Relaxed structures from a DFT study of B on Si's site next to In on Si's site in Si (Fd-3m)

They can include metastable forms, forms that only their symmetry keeps from distorting, and reference structures, such as a clean host or a free molecule. Many lattices were held, and may come from another functional. Learned potentials proposed many of the starting structures, and made any amorphous part.

A supercell with the defect (1 B, 1 In and 62 Si atoms), relaxed in r2SCAN:
64
Lattice="10.8884 0 0 0 0 10.8885 0 -10.8885 0" pbc="T T T"
Si 6 -10.348 0.555
Si 3.518 -1.899 0.564
Si 0.686 -10.215 0.677
Si 3.416 -7.491 0.668
Si 8.822 -7.507 0.678
Si 6.125 -4.783 0.713
Si 0.704 -4.746 0.675
Si 8.883 -2.052 0.726
Si 4.761 -8.863 2.026
Si 10.202 -8.846 2.043
Si 2.044 -6.123 2.04
Si 4.756 -3.353 2.007
Si 2.059 -0.681 2.026
Si 7.447 -0.678 2.017
Si 7.48 -6.135 2.059
Si 10.233 -3.401 2.068
Si 3.408 -10.214 3.398
Si 8.827 -10.207 3.392
Si 0.683 -7.488 3.402
Si 6.136 -7.5 3.391
Si 8.846 -4.764 3.407
Si 3.406 -4.744 3.381
Si 0.692 -2.031 3.39
Si 6.122 -2.044 3.403
Si 2.015 -3.397 4.74
Si 2.041 -8.847 4.772
Si 7.48 -8.828 4.757
Si 4.751 -6.127 4.76
Si 10.202 -6.122 4.77
Si 7.482 -3.393 4.773
Si 4.768 -0.68 4.774
Si 10.219 -0.676 4.752
Si 0.692 -10.21 6.145
Si 6.134 -10.18 6.109
Si 8.841 -7.479 6.131
Si 0.677 -4.763 6.126
Si 6.116 -4.756 6.127
Si 3.359 -2.049 6.09
Si 8.854 -2.025 6.116
Si 3.407 -7.507 6.15
Si 4.634 -3.437 7.441
Si 7.545 -0.585 7.427
Si 4.758 -8.885 7.531
Si 10.215 -8.83 7.491
Si 2.025 -6.135 7.491
Si 7.471 -6.111 7.5
Si 10.197 -3.392 7.488
Si 2.066 -0.679 7.526
Si 8.863 -10.18 8.838
Si 0.692 -7.501 8.835
Si 3.371 -4.782 8.846
Si 0.679 -2.044 8.85
Si 6.121 -7.493 8.852
Si 8.844 -4.756 8.854
Si 3.527 -10.348 8.972
In 6.021 -1.919 8.953
Si 2.057 -8.863 10.212
Si 7.442 -8.885 10.215
Si 4.77 -6.112 10.202
Si 10.212 -6.128 10.22
Si 2.076 -3.352 10.214
Si 10.198 -0.68 10.205
Si 7.531 -3.439 10.339
B 4.539 -0.471 10.432

A supercell with the defect (1 B, 1 In and 62 Si atoms), relaxed in HSE06:
64
Lattice="10.8884 0 0 0 0 10.8885 0 -10.8885 0" pbc="T T T"
Si 6.008 -10.347 0.555
Si 3.513 -1.909 0.57
Si 0.683 -10.216 0.679
Si 3.414 -7.491 0.671
Si 8.823 -7.507 0.681
Si 6.12 -4.787 0.72
Si 0.702 -4.747 0.679
Si 8.885 -2.047 0.731
Si 4.757 -8.867 2.024
Si 10.204 -8.847 2.043
Si 2.045 -6.125 2.041
Si 4.758 -3.355 2.011
Si 2.059 -0.68 2.024
Si 7.449 -0.679 2.02
Si 7.483 -6.136 2.06
Si 10.233 -3.402 2.068
Si 3.405 -10.216 3.401
Si 8.828 -10.206 3.393
Si 0.681 -7.488 3.404
Si 6.136 -7.502 3.389
Si 8.844 -4.763 3.41
Si 3.404 -4.745 3.384
Si 0.692 -2.033 3.389
Si 6.121 -2.043 3.406
Si 2.014 -3.399 4.739
Si 10.222 -0.676 4.749
Si 2.042 -8.847 4.77
Si 7.484 -8.825 4.755
Si 4.752 -6.13 4.756
Si 10.204 -6.121 4.769
Si 7.482 -3.392 4.774
Si 4.768 -0.68 4.773
Si 0.691 -10.209 6.144
Si 6.132 -10.173 6.104
Si 3.404 -7.506 6.149
Si 8.839 -7.475 6.132
Si 0.673 -4.762 6.128
Si 6.113 -4.756 6.128
Si 3.351 -2.045 6.088
Si 8.857 -2.024 6.114
Si 4.615 -3.447 7.434
Si 7.556 -0.567 7.415
Si 4.762 -8.88 7.527
Si 10.217 -8.827 7.487
Si 2.023 -6.136 7.489
Si 7.473 -6.108 7.499
Si 10.198 -3.391 7.488
Si 2.063 -0.68 7.525
Si 8.867 -10.174 8.84
Si 0.695 -7.503 8.836
Si 6.121 -7.489 8.851
Si 3.363 -4.788 8.852
Si 8.845 -4.756 8.859
Si 0.677 -2.043 8.852
In 6.058 -1.957 8.911
Si 3.527 -10.345 8.963
Si 2.06 -8.866 10.216
Si 7.445 -8.88 10.211
Si 4.77 -6.114 10.202
Si 10.216 -6.132 10.22
Si 2.072 -3.356 10.213
Si 10.199 -0.679 10.204
Si 7.537 -3.446 10.355
B 4.509 -0.444 10.461

A supercell with the defect (1 B, 1 In and 62 Si atoms), relaxed in PBEsol:
64
Lattice="10.8884 0 0 0 0 10.8885 0 -10.8885 0" pbc="T T T"
Si 5.988 -10.352 0.554
Si 3.527 -1.888 0.556
Si 0.689 -10.215 0.673
Si 3.419 -7.492 0.665
Si 8.821 -7.51 0.675
Si 6.129 -4.78 0.707
Si 0.708 -4.744 0.671
Si 8.884 -2.055 0.722
Si 4.766 -8.861 2.026
Si 10.201 -8.847 2.043
Si 2.044 -6.124 2.038
Si 4.754 -3.349 1.999
Si 2.06 -0.685 2.023
Si 7.444 -0.676 2.011
Si 7.48 -6.134 2.058
Si 10.235 -3.401 2.069
Si 3.409 -10.215 3.395
Si 8.824 -10.209 3.39
Si 0.685 -7.49 3.4
Si 6.135 -7.497 3.394
Si 8.848 -4.766 3.404
Si 3.409 -4.743 3.375
Si 0.691 -2.026 3.391
Si 6.124 -2.047 3.399
Si 2.015 -3.396 4.737
Si 2.04 -8.848 4.774
Si 7.477 -8.829 4.759
Si 4.749 -6.123 4.763
Si 10.202 -6.123 4.771
Si 7.482 -3.396 4.772
Si 4.768 -0.68 4.773
Si 10.213 -0.675 4.757
Si 0.692 -10.212 6.148
Si 6.135 -10.186 6.113
Si 8.84 -7.481 6.13
Si 0.682 -4.764 6.123
Si 6.115 -4.753 6.13
Si 3.364 -2.052 6.089
Si 8.852 -2.028 6.119
Si 3.41 -7.51 6.151
Si 7.531 -0.605 7.44
Si 4.754 -8.892 7.534
Si 10.21 -8.832 7.494
Si 2.027 -6.135 7.492
Si 7.47 -6.112 7.5
Si 4.649 -3.424 7.453
Si 10.199 -3.395 7.487
Si 2.071 -0.678 7.529
Si 8.857 -10.187 8.837
Si 0.69 -7.5 8.835
Si 3.376 -4.78 8.844
Si 0.683 -2.047 8.849
Si 6.123 -7.499 8.851
Si 8.843 -4.754 8.854
Si 3.531 -10.353 8.983
In 5.98 -1.879 8.995
Si 2.059 -8.862 10.205
Si 7.438 -8.892 10.22
Si 4.773 -6.111 10.199
Si 10.208 -6.126 10.221
Si 2.084 -3.348 10.217
Si 10.198 -0.68 10.204
Si 7.521 -3.425 10.323
B 4.556 -0.484 10.417

A supercell with the defect (1 B, 1 In and 62 Si atoms), relaxed in RPBE:
64
Lattice="10.8884 0 0 0 0 10.8885 0 -10.8885 0" pbc="T T T"
Si 5.994 -10.348 0.556
Si 3.521 -1.895 0.562
Si 0.687 -10.215 0.676
Si 3.418 -7.491 0.666
Si 8.822 -7.509 0.677
Si 6.125 -4.781 0.71
Si 0.706 -4.746 0.673
Si 8.885 -2.053 0.725
Si 4.764 -8.863 2.026
Si 10.201 -8.847 2.043
Si 2.044 -6.125 2.039
Si 4.754 -3.352 2.003
Si 2.06 -0.684 2.025
Si 7.445 -0.677 2.014
Si 7.48 -6.135 2.058
Si 10.235 -3.402 2.069
Si 3.409 -10.215 3.397
Si 8.825 -10.208 3.39
Si 0.684 -7.489 3.401
Si 6.135 -7.498 3.392
Si 8.848 -4.766 3.405
Si 3.408 -4.744 3.378
Si 0.692 -2.028 3.39
Si 6.123 -2.046 3.401
Si 2.014 -3.398 4.739
Si 2.041 -8.848 4.773
Si 7.478 -8.829 4.758
Si 4.75 -6.126 4.76
Si 10.203 -6.124 4.771
Si 7.483 -3.396 4.772
Si 4.768 -0.68 4.774
Si 10.217 -0.674 4.753
Si 0.692 -10.211 6.146
Si 6.135 -10.183 6.11
Si 8.84 -7.48 6.131
Si 0.68 -4.764 6.125
Si 6.116 -4.755 6.128
Si 3.36 -2.05 6.089
Si 8.856 -2.028 6.114
Si 3.409 -7.509 6.15
Si 4.639 -3.434 7.442
Si 7.546 -0.592 7.426
Si 4.756 -8.889 7.533
Si 10.213 -8.83 7.492
Si 2.027 -6.135 7.491
Si 7.471 -6.112 7.5
Si 10.199 -3.395 7.488
Si 2.068 -0.678 7.527
Si 8.861 -10.182 8.838
Si 0.691 -7.5 8.835
Si 3.373 -4.781 8.846
Si 0.68 -2.045 8.85
Si 6.122 -7.496 8.851
Si 8.843 -4.756 8.854
Si 3.526 -10.348 8.977
In 5.998 -1.89 8.978
Si 2.058 -8.863 10.208
Si 7.44 -8.888 10.218
Si 4.771 -6.112 10.2
Si 10.21 -6.128 10.22
Si 2.079 -3.351 10.216
Si 10.198 -0.68 10.205
Si 7.531 -3.436 10.334
B 4.54 -0.471 10.431
